Relaxed point defects in LaTa7O19 (P-6c2)

Each is one defect in a periodic cell, named by the atoms that it adds and removes. Nearby atoms may have rearranged, and its site needn't be the most stable one. Unless it was free, the lattice is the bulk crystal's, which may come from another functional.

One interstitial Ga atom (GaLa6O114Ta42, charge +3), loosely relaxed in r2SCAN:
163
Lattice="9.3643 5.4065 0 0 10.813 0 0 0 20.0286" pbc="T T T"
La 3.113 5.441 0.004
Ta 3.123 9.012 -0.002
O 8.376 10.338 1.11
O 5.583 12.909 1.136
O 7.874 14.562 1.113
O 1.59 3.867 1.184
O 5.259 4.89 1.16
O 2.491 7.518 1.179
O 8.771 7.542 1.159
O 4.732 9.237 1.165
O 2.144 10.309 1.171
O 0.044 10.835 2.6
O 3.138 5.485 2.712
O 6.2 10.805 2.657
O 0.714 5.849 3.034
O 0.682 8.576 3.043
Ta 8.198 10.523 3.006
Ta 5.294 12.649 3.021
Ta 8.172 14.725 2.983
O 1.507 1.822 3.118
O 3.851 3.151 3.057
Ta 1.998 3.804 3.136
Ta 5.133 5.294 3.125
O 7.14 5.78 3.091
Ta 2.072 7.247 3.121
O 4.97 7.21 3.074
Ta 8.607 7.229 3.129
O 7.132 8.644 3.077
Ta 5.128 9.111 3.127
Ta 2.035 10.668 3.136
O 3.849 11.348 3.144
O 7.746 12.605 3.104
O 6.22 3.613 3.316
O 3.139 8.975 3.349
O 0.021 3.621 3.479
O 2.126 4.124 5.011
O 4.847 5.184 5.012
O 8.712 6.911 5.011
O 2.341 7.036 5.01
O 5.231 9.473 5.008
O 1.641 10.53 5.01
O 8.013 10.812 5.011
O 5.704 12.462 5.011
Ga 7.596 12.665 5.01
O 8.255 14.463 5.009
O 0.022 3.621 6.544
O 6.219 3.618 6.704
O 3.136 8.974 6.67
O 1.508 1.822 6.905
Ta 2 3.803 6.886
Ta 5.137 5.307 6.899
O 7.139 5.786 6.937
Ta 2.07 7.247 6.901
O 4.968 7.219 6.944
Ta 8.605 7.231 6.892
O 7.13 8.649 6.944
Ta 5.124 9.124 6.889
Ta 2.037 10.67 6.884
O 3.856 11.336 6.871
O 7.743 12.606 6.916
O 3.845 3.139 6.968
O 0.714 5.847 6.988
O 0.677 8.57 6.979
Ta 8.198 10.523 7.016
Ta 5.294 12.654 7
Ta 8.171 14.723 7.038
O 3.139 5.485 7.308
O 0.043 10.835 7.411
O 6.2 10.809 7.366
O 1.588 3.87 8.839
O 2.491 7.519 8.841
O 2.141 10.311 8.848
O 5.26 4.894 8.862
O 8.772 7.541 8.863
O 4.729 9.243 8.855
O 8.374 10.342 8.913
O 5.585 12.911 8.884
O 7.875 14.565 8.908
La 3.114 5.442 10.014
Ta 3.123 9.013 10.02
Ta 0.03 3.596 10.074
Ta 6.203 3.629 10.097
La 0.036 10.832 10.061
La 6.217 10.799 10.076
O 7.23 4.908 11.135
O 3.728 7.511 11.148
O 1.512 9.243 11.148
O 0.648 2.102 11.155
O 4.599 3.826 11.155
O 1.019 4.892 11.163
O 7.762 9.226 11.156
O 4.112 10.294 11.158
O 6.831 12.917 11.158
O 9.362 5.415 12.645
O 3.124 5.414 12.67
O 6.244 10.818 12.664
O 2.349 3.13 13.108
O 5.491 5.898 13.076
O 1.531 7.221 13.085
Ta 4.013 7.216 13.147
O 7.811 7.208 13.09
O 5.48 8.55 13.083
Ta 1.133 9.155 13.147
O 2.339 11.277 13.096
O 8.598 11.306 13.082
O 4.655 12.613 13.088
O 8.578 13.984 13.081
Ta 0.868 1.811 13.163
Ta 4.227 3.729 13.16
Ta 1.115 5.284 13.155
Ta 7.362 5.257 13.154
Ta 7.371 9.141 13.151
Ta 4.232 10.668 13.151
Ta 7.122 12.63 13.152
O 0.007 3.618 13.37
O 6.231 3.613 13.361
O 3.126 9.011 13.374
O 0.627 1.554 15.025
O 4.158 4.077 15.025
O 1.45 5.194 15.025
O 7.68 5.19 15.025
O 3.782 6.978 15.024
O 1.027 9.47 15.024
O 7.286 9.475 15.024
O 4.571 10.589 15.023
O 6.883 12.395 15.025
O 0.01 3.617 16.678
O 6.231 3.614 16.691
O 3.127 9.009 16.673
Ta 0.871 1.809 16.889
O 2.351 3.125 16.944
Ta 4.226 3.724 16.889
Ta 1.117 5.285 16.897
Ta 7.361 5.26 16.896
Ta 4.014 7.216 16.902
Ta 7.375 9.144 16.898
Ta 1.135 9.157 16.902
Ta 4.237 10.663 16.897
Ta 7.126 12.631 16.898
O 5.496 5.906 16.971
O 1.534 7.22 16.965
O 7.812 7.21 16.961
O 5.478 8.557 16.965
O 2.339 11.27 16.954
O 8.598 11.304 16.965
O 4.655 12.61 16.962
O 8.581 13.981 16.967
O 3.127 5.412 17.377
O 9.361 5.414 17.405
O 6.247 10.819 17.387
O 0.651 2.1 18.896
O 4.601 3.827 18.894
O 1.021 4.892 18.886
O 7.231 4.91 18.914
O 3.732 7.51 18.901
O 1.514 9.243 18.901
O 7.766 9.227 18.892
O 4.115 10.293 18.892
O 6.833 12.916 18.892
Ta 0.031 3.596 19.975
Ta 6.208 3.629 19.952
La 0.035 10.829 19.99
La 6.224 10.797 19.974

One interstitial Ga atom (GaLa6O114Ta42, charge +1), loosely relaxed in r2SCAN:
163
Lattice="9.3643 5.4065 0 0 10.813 0 0 0 20.0286" pbc="T T T"
Ga 3.101 12.6 0.389
O 1.667 3.76 1.122
O 5.241 4.877 1.144
O 2.511 7.522 1.149
O 8.761 7.491 1.14
O 4.744 9.232 1.144
O 2.158 10.365 1.118
O 5.572 12.883 1.123
O 7.841 14.61 1.146
O 8.398 10.281 1.153
O 9.361 16.206 2.64
O 3.12 5.395 2.65
O 6.269 10.806 2.652
O 1.588 1.778 3.049
O 3.875 3.096 3.042
Ta 5.136 5.261 3.124
O 7.03 5.839 3.072
O 0.791 5.878 3.072
Ta 2.27 7.217 3.136
O 4.689 7.198 3.068
Ta 8.491 7.213 3.123
O 7.003 8.503 3.066
O 0.796 8.576 3.072
Ta 5.128 9.149 3.126
Ta 8.28 10.684 3.134
O 3.904 11.26 3.053
O 7.84 12.616 3.076
Ta 8.226 14.564 3.138
Ta 2 3.742 3.157
Ta 1.981 10.63 3.163
Ta 5.38 12.595 3.157
O 0.013 3.596 3.347
O 6.233 14.396 3.348
O 3.135 9.007 3.358
O 2.105 4.052 5.013
O 4.811 5.164 5.001
O 2.481 6.973 5.01
O 8.73 6.968 4.999
O 5.213 9.464 5.004
O 1.688 10.589 5.022
O 7.942 10.577 5.002
O 5.598 12.364 5.015
O 8.332 14.865 5.01
O 0.011 3.592 6.646
O 3.125 9.006 6.656
O 6.252 14.406 6.65
O 1.591 1.795 6.947
O 3.896 3.128 6.946
Ta 2.001 3.737 6.909
Ta 5.14 5.257 6.888
O 0.785 5.856 6.943
O 7.024 5.866 6.936
Ta 2.251 7.211 6.895
O 4.707 7.199 6.935
Ta 8.495 7.207 6.885
O 7.018 8.532 6.941
Ta 5.122 9.139 6.889
Ta 2.029 10.675 6.918
Ta 8.261 10.658 6.892
O 3.907 11.278 6.947
Ta 5.379 12.621 6.91
O 7.823 12.6 6.944
Ta 8.246 14.543 6.898
O 0.765 8.516 6.952
O 3.13 5.401 7.366
O 0.009 10.802 7.363
O 6.25 10.801 7.364
O 1.619 3.82 8.873
O 5.255 4.879 8.866
O 2.521 7.5 8.872
O 8.767 7.499 8.864
O 4.734 9.229 8.867
O 2.131 10.292 8.876
O 8.376 10.285 8.868
O 5.64 12.903 8.873
O 7.857 14.634 8.87
Ta 0.006 3.595 10.019
La 3.132 5.398 10.019
Ta 3.132 9 10.021
La 0.007 10.809 10.019
La 6.248 10.808 10.017
Ta 6.25 14.415 10.022
O 0.615 2.091 11.163
O 4.638 3.821 11.164
O 1.005 4.875 11.163
O 7.248 4.88 11.161
O 3.742 7.5 11.163
O 1.52 9.225 11.164
O 7.759 9.224 11.16
O 4.13 10.284 11.162
O 6.858 12.908 11.165
O 3.129 5.403 12.67
O 0.007 10.806 12.669
O 6.251 10.809 12.668
Ta 0.884 1.803 13.138
O 2.355 3.138 13.092
Ta 4.254 3.726 13.139
Ta 1.123 5.251 13.144
Ta 7.365 5.253 13.142
O 5.484 5.88 13.088
O 1.549 7.198 13.09
Ta 4.01 7.21 13.142
O 7.795 7.199 13.088
O 5.48 8.544 13.092
Ta 1.133 9.132 13.143
Ta 7.378 9.136 13.137
Ta 4.242 10.661 13.136
O 2.361 11.286 13.085
O 8.602 11.28 13.086
O 4.67 12.607 13.089
Ta 7.127 12.616 13.144
O 8.599 13.948 13.092
O 0.007 3.599 13.381
O 3.13 9.007 13.38
O 6.249 14.414 13.38
O 0.652 1.559 15.024
O 4.162 4.055 15.025
O 1.445 5.178 15.03
O 7.689 5.175 15.024
O 3.771 6.972 15.024
O 1.046 9.459 15.028
O 7.293 9.461 15.023
O 4.571 10.587 15.023
O 6.895 12.378 15.028
O 0.014 3.599 16.688
O 3.133 9.011 16.685
O 6.242 14.411 16.684
Ta 0.88 1.794 16.894
Ta 4.246 3.727 16.894
Ta 7.362 5.249 16.894
Ta 1.125 5.259 16.904
Ta 4.007 7.211 16.894
Ta 1.137 9.143 16.905
Ta 7.38 9.134 16.89
Ta 4.255 10.658 16.89
Ta 7.131 12.617 16.903
O 2.359 3.129 16.958
O 5.484 5.883 16.96
O 1.556 7.206 16.966
O 7.801 7.199 16.96
O 5.478 8.55 16.956
O 2.353 11.274 16.96
O 8.608 11.286 16.964
O 4.667 12.601 16.96
O 8.596 13.957 16.961
O 3.133 5.406 17.388
O 6.257 10.804 17.387
O 9.363 16.215 17.394
O 0.664 2.078 18.91
O 4.608 3.794 18.904
O 1.01 4.884 18.896
O 7.222 4.881 18.887
O 3.757 7.519 18.886
O 1.513 9.227 18.897
O 7.772 9.209 18.885
O 4.12 10.329 18.908
O 6.865 12.899 18.893
Ta 0.005 3.595 20.02
La 3.129 5.45 20.02
Ta 3.134 9.006 20.021
La 6.294 10.779 20.021
Ta 6.247 14.408 20.022
La 9.321 16.185 20.021

One interstitial Ga atom (GaLa6O114Ta42, charge +2, atomic moments summing to 0.8 μB), loosely relaxed in r2SCAN:
163
Lattice="9.3643 5.4065 0 0 10.813 0 0 0 20.0286" pbc="T T T"
La 3.114 5.443 0.008
Ta 3.122 9.011 0.003
O 5.263 4.898 1.147
O 8.771 7.541 1.147
O 8.379 10.338 1.099
O 5.587 12.906 1.121
O 7.874 14.57 1.103
O 1.597 3.867 1.174
O 2.487 7.521 1.166
O 4.738 9.232 1.151
O 2.148 10.319 1.153
O 0.041 10.835 2.598
O 3.138 5.484 2.711
O 6.2 10.805 2.653
O 0.715 5.85 3.031
O 0.682 8.58 3.044
Ta 8.197 10.524 3.009
Ta 5.291 12.65 3.024
Ta 8.17 14.723 2.984
O 1.506 1.822 3.106
O 3.847 3.149 3.058
Ta 1.993 3.803 3.136
Ta 5.133 5.295 3.122
O 7.137 5.787 3.089
Ta 2.068 7.245 3.12
O 4.961 7.213 3.069
Ta 8.599 7.228 3.132
O 7.126 8.642 3.075
Ta 5.125 9.117 3.125
Ta 2.031 10.665 3.129
O 3.847 11.342 3.129
O 7.747 12.605 3.103
O 6.218 3.614 3.298
O 3.139 8.976 3.336
O 0.02 3.622 3.474
O 2.134 4.12 5.01
O 4.869 5.189 5.011
O 8.713 6.911 5.01
O 2.335 7.042 5.01
O 5.233 9.465 5.008
O 1.671 10.551 5.01
O 8.005 10.81 5.01
O 5.699 12.455 5.01
Ga 7.592 12.666 5.01
O 8.241 14.469 5.01
O 0.021 3.621 6.548
O 6.215 3.617 6.723
O 3.136 8.974 6.682
O 1.507 1.821 6.915
Ta 1.995 3.801 6.885
Ta 5.136 5.306 6.901
O 7.137 5.791 6.933
Ta 2.068 7.244 6.899
Ta 8.598 7.229 6.889
O 7.124 8.645 6.946
Ta 5.122 9.127 6.89
Ta 2.032 10.665 6.89
O 3.854 11.331 6.888
O 7.745 12.606 6.917
O 3.841 3.138 6.965
O 0.715 5.848 6.99
O 4.96 7.219 6.951
O 0.679 8.576 6.978
Ta 8.197 10.524 7.011
Ta 5.291 12.653 6.996
Ta 8.169 14.722 7.035
O 3.139 5.483 7.308
O 0.041 10.834 7.419
O 6.201 10.807 7.369
O 1.595 3.868 8.847
O 5.265 4.901 8.873
O 2.489 7.52 8.854
O 8.771 7.541 8.874
O 4.736 9.236 8.868
O 2.147 10.32 8.867
O 8.378 10.341 8.923
O 5.587 12.908 8.899
O 7.873 14.572 8.917
La 3.115 5.441 10.013
Ta 3.123 9.012 10.017
La 0.032 0.019 10.061
Ta 0.025 3.597 10.065
Ta 6.203 3.623 10.089
La 6.219 10.8 10.067
O 7.231 4.903 11.145
O 0.648 2.101 11.161
O 4.599 3.825 11.16
O 1.02 4.892 11.17
O 3.732 7.509 11.156
O 1.512 9.24 11.154
O 7.762 9.227 11.165
O 4.114 10.294 11.165
O 6.838 12.914 11.166
O 9.363 5.413 12.648
O 3.125 5.413 12.675
O 6.246 10.817 12.667
O 2.351 3.128 13.111
O 5.492 5.898 13.08
O 1.531 7.22 13.088
Ta 4.013 7.215 13.147
O 7.811 7.207 13.093
O 5.482 8.549 13.087
Ta 1.135 9.155 13.147
O 2.339 11.275 13.098
O 8.599 11.307 13.086
O 4.654 12.612 13.091
O 8.58 13.983 13.086
Ta 0.868 1.811 13.16
Ta 4.228 3.728 13.16
Ta 1.116 5.283 13.154
Ta 7.362 5.255 13.153
Ta 7.372 9.14 13.151
Ta 4.234 10.667 13.15
Ta 7.124 12.629 13.151
O 0.008 3.618 13.374
O 6.231 3.611 13.365
O 3.128 9.01 13.378
O 0.625 1.556 15.025
O 4.159 4.079 15.026
O 1.452 5.191 15.026
O 7.682 5.186 15.026
O 3.779 6.978 15.025
O 1.029 9.473 15.024
O 7.289 9.478 15.024
O 4.573 10.586 15.024
O 6.879 12.394 15.025
O 0.011 3.618 16.676
O 6.231 3.613 16.687
O 3.128 9.009 16.67
Ta 0.869 1.809 16.891
O 2.353 3.123 16.941
Ta 4.227 3.723 16.891
Ta 1.117 5.285 16.898
Ta 7.361 5.259 16.898
Ta 4.014 7.216 16.903
Ta 7.376 9.144 16.898
Ta 1.136 9.158 16.902
Ta 4.237 10.663 16.898
Ta 7.126 12.632 16.899
O 5.497 5.907 16.969
O 1.533 7.221 16.963
O 7.813 7.21 16.958
O 5.48 8.557 16.962
O 2.338 11.27 16.951
O 8.599 11.305 16.962
O 4.654 12.609 16.96
O 8.583 13.981 16.963
O 3.128 5.412 17.374
O 9.362 5.414 17.402
O 6.248 10.819 17.383
O 0.651 2.101 18.89
O 4.601 3.828 18.889
O 1.023 4.893 18.881
O 7.231 4.906 18.905
O 3.734 7.51 18.894
O 1.514 9.242 18.895
O 7.766 9.228 18.884
O 4.116 10.295 18.885
O 6.84 12.915 18.884
La 0.032 0.018 19.988
Ta 0.026 3.598 19.985
Ta 6.205 3.623 19.961
La 6.224 10.797 19.979
